Relaxed structures: Pm-3m LuPd(110) on P42/mnm Bi2MgO6(110)

4 cells of LuPd(110) on 1 of Bi2MgO6(110), with [001] along [1-10]; the film is strained by +1.7% and +0.5% in the plane and −0.9% along its normal. The learned potential PET-MAD placed the film on the substrate, for up to three pairs of terminations. DFT then relaxed up to 6 Å on each side of the interface, with the rest of the substrate held and the rest of the film rigid, and the same atoms of each slab alone.

The interface (28 Bi, 20 Lu, 14 Mg, 84 O and 20 Pd atoms), relaxed in r2SCAN+rVV10:
166
Lattice="6.825 0 0 0 9.7636 0 0 0 48" pbc="T T F"
O 3.411 0 6.744
O 3.395 3.241 6.849
O 3.41 6.523 6.845
O 1.311 4.885 7.915
O 5.515 4.88 7.922
O 1.261 1.596 8.033
Bi 3.416 1.639 8.028
O 5.57 1.603 8.009
Mg 3.411 4.882 8.027
Bi 3.414 8.125 8.027
O 1.259 8.166 8.028
O 5.568 8.167 8.023
Mg 0 0.001 8.302
Bi 0.006 3.227 8.278
Bi 6.824 6.538 8.275
O 3.42 9.762 9.427
O 3.411 3.244 9.482
O 3.414 6.515 9.481
O 6.821 0 10.28
O 6.822 3.287 10.304
O 6.823 6.475 10.303
Mg 3.412 9.762 11.544
Bi 0 1.624 11.646
O 2.086 1.603 11.582
O 4.739 1.604 11.583
Bi 3.412 3.255 11.576
O 2.055 4.881 11.602
O 4.766 4.881 11.604
Mg 6.822 4.881 11.644
Bi 3.41 6.508 11.575
Bi 0 8.14 11.646
O 2.085 8.159 11.584
O 4.739 8.157 11.586
O 0 0 12.948
O 0 3.273 12.908
O 0 6.491 12.908
O 3.413 0 13.66
O 3.413 3.273 13.7
O 3.413 6.491 13.7
Mg 0 0 15.01
O 1.311 1.609 15.01
Bi 3.413 1.628 15.01
O 5.514 1.609 15.01
Bi 0 3.253 15.01
O 1.35 4.882 15.01
Mg 3.413 4.882 15.01
O 5.475 4.882 15.01
Bi 0 6.51 15.01
Bi 3.413 8.135 15.01
O 1.311 8.155 15.01
O 5.514 8.155 15.01
O 3.413 3.273 16.321
O 3.413 6.491 16.321
O 3.413 0 16.36
O 0 0 17.073
O 0 3.273 17.112
O 0 6.491 17.112
Mg 3.413 0 18.423
Bi 0 1.628 18.423
O 2.102 1.609 18.423
O 4.723 1.609 18.423
Bi 3.413 3.253 18.423
Mg 0 4.882 18.423
O 2.062 4.882 18.423
O 4.763 4.882 18.423
Bi 3.413 6.51 18.423
Bi 0 8.135 18.423
O 2.102 8.155 18.423
O 4.723 8.155 18.423
O 0 3.273 19.733
O 0 6.491 19.733
O 0 0 19.773
O 3.413 0 20.485
O 3.413 3.273 20.524
O 3.413 6.491 20.524
Mg 0 0 21.835
O 1.311 1.609 21.835
Bi 3.413 1.628 21.835
O 5.514 1.609 21.835
Bi 0 3.253 21.835
O 1.35 4.882 21.835
Mg 3.413 4.882 21.835
O 5.475 4.882 21.835
Bi 0 6.51 21.835
Bi 3.413 8.135 21.835
O 1.311 8.155 21.835
O 5.514 8.155 21.835
O 3.413 3.273 23.146
O 3.413 6.491 23.146
O 3.413 0 23.185
O 0 0 23.898
O 0 3.273 23.937
O 0 6.491 23.937
Bi 0.026 1.639 25.201
O 4.773 1.557 25.209
Bi 3.345 6.445 25.219
Mg 3.411 0.038 25.252
Bi 3.489 3.215 25.264
Mg 0.003 4.857 25.261
Bi 0.047 8.145 25.255
O 2.109 1.615 25.377
O 2.036 4.72 25.448
O 4.808 4.821 25.373
O 2.088 8.263 25.441
O 4.779 8.21 25.744
O 6.724 3.212 26.612
O 0.072 0.031 26.718
O 0.116 6.558 26.715
O 3.55 0.279 27.422
O 3.637 3.225 27.441
O 3.272 6.301 27.68
Bi 4.374 8.21 28.101
Bi 0.64 2.867 28.535
Bi 1.264 6.404 28.53
Mg 0.693 9.594 28.543
Mg 4.089 4.783 28.579
Bi 3.885 1.696 28.881
O 2.24 8.327 28.86
O 5.989 1.199 29.117
O 5.953 4.16 29.218
O 2.172 4.4 29.617
O 0.131 8.319 30.222
O 4.189 9.387 30.34
O 1.325 0.921 30.489
O 4.291 5.822 30.549
Lu 2.266 8.918 30.936
Lu 6.049 0.175 31.081
Lu 5.971 4.772 31.201
Lu 2.789 4.735 31.555
Pd 0.948 2.445 32.016
Pd 0.507 7.03 32.029
O 4.543 3.549 32.161
Pd 4.266 7.346 32.18
Pd 3.628 1.427 32.273
Lu 5.605 2.607 33.795
Pd 0.751 4.809 33.854
Lu 2.31 7.314 34.136
Pd 0.56 0.03 34.184
Lu 5.83 7.284 34.237
Lu 2.232 2.382 34.292
Pd 4.039 9.479 34.258
Pd 3.965 5.024 34.379
Lu 2.313 0.014 36.519
Lu 5.726 0.014 36.519
Pd 0.607 2.455 36.519
Pd 4.02 2.455 36.519
Lu 2.313 4.896 36.519
Lu 5.726 4.896 36.519
Pd 0.607 7.337 36.519
Pd 4.02 7.337 36.519
Lu 2.312 2.448 38.849
Lu 5.725 2.448 38.849
Lu 2.312 7.329 38.849
Lu 5.725 7.329 38.849
Pd 0.607 0.006 38.98
Pd 4.019 0.006 38.98
Pd 0.607 4.888 38.98
Pd 4.019 4.888 38.98
Pd 0.606 2.438 41.048
Pd 4.019 2.438 41.048
Pd 0.606 7.32 41.048
Pd 4.019 7.32 41.048
Lu 2.311 0.001 41.283
Lu 5.724 0.001 41.283
Lu 2.311 4.883 41.283
Lu 5.724 4.883 41.283

The strained slab of Pm-3m LuPd(110) alone (20 Lu and 20 Pd atoms), relaxed in r2SCAN+rVV10:
40
Lattice="6.825 0 0 0 9.7636 0 0 0 23.04" pbc="T T F"
Lu 2.356 0.089 6.801
Lu 5.769 0.089 6.801
Lu 2.356 4.971 6.801
Lu 5.769 4.971 6.801
Pd 0.65 2.527 7.025
Pd 4.062 2.527 7.025
Pd 0.65 7.409 7.025
Pd 4.062 7.409 7.025
Pd 0.65 0.089 9.092
Pd 4.063 0.089 9.092
Pd 0.65 4.971 9.092
Pd 4.063 4.971 9.092
Lu 2.356 2.531 9.187
Lu 5.769 2.531 9.187
Lu 2.356 7.413 9.187
Lu 5.769 7.413 9.187
Lu 2.357 0.093 11.518
Lu 5.77 0.093 11.518
Pd 0.651 2.533 11.518
Pd 4.063 2.533 11.518
Lu 2.357 4.974 11.518
Lu 5.77 4.974 11.518
Pd 0.651 7.415 11.518
Pd 4.063 7.415 11.518
Lu 2.356 2.526 13.849
Lu 5.768 2.526 13.849
Lu 2.356 7.408 13.849
Lu 5.768 7.408 13.849
Pd 0.65 0.084 13.979
Pd 4.063 0.084 13.979
Pd 0.65 4.966 13.979
Pd 4.063 4.966 13.979
Pd 0.65 2.517 16.047
Pd 4.062 2.517 16.047
Pd 0.65 7.399 16.047
Pd 4.062 7.399 16.047
Lu 2.355 0.08 16.282
Lu 5.768 0.08 16.282
Lu 2.355 4.961 16.282
Lu 5.768 4.961 16.282
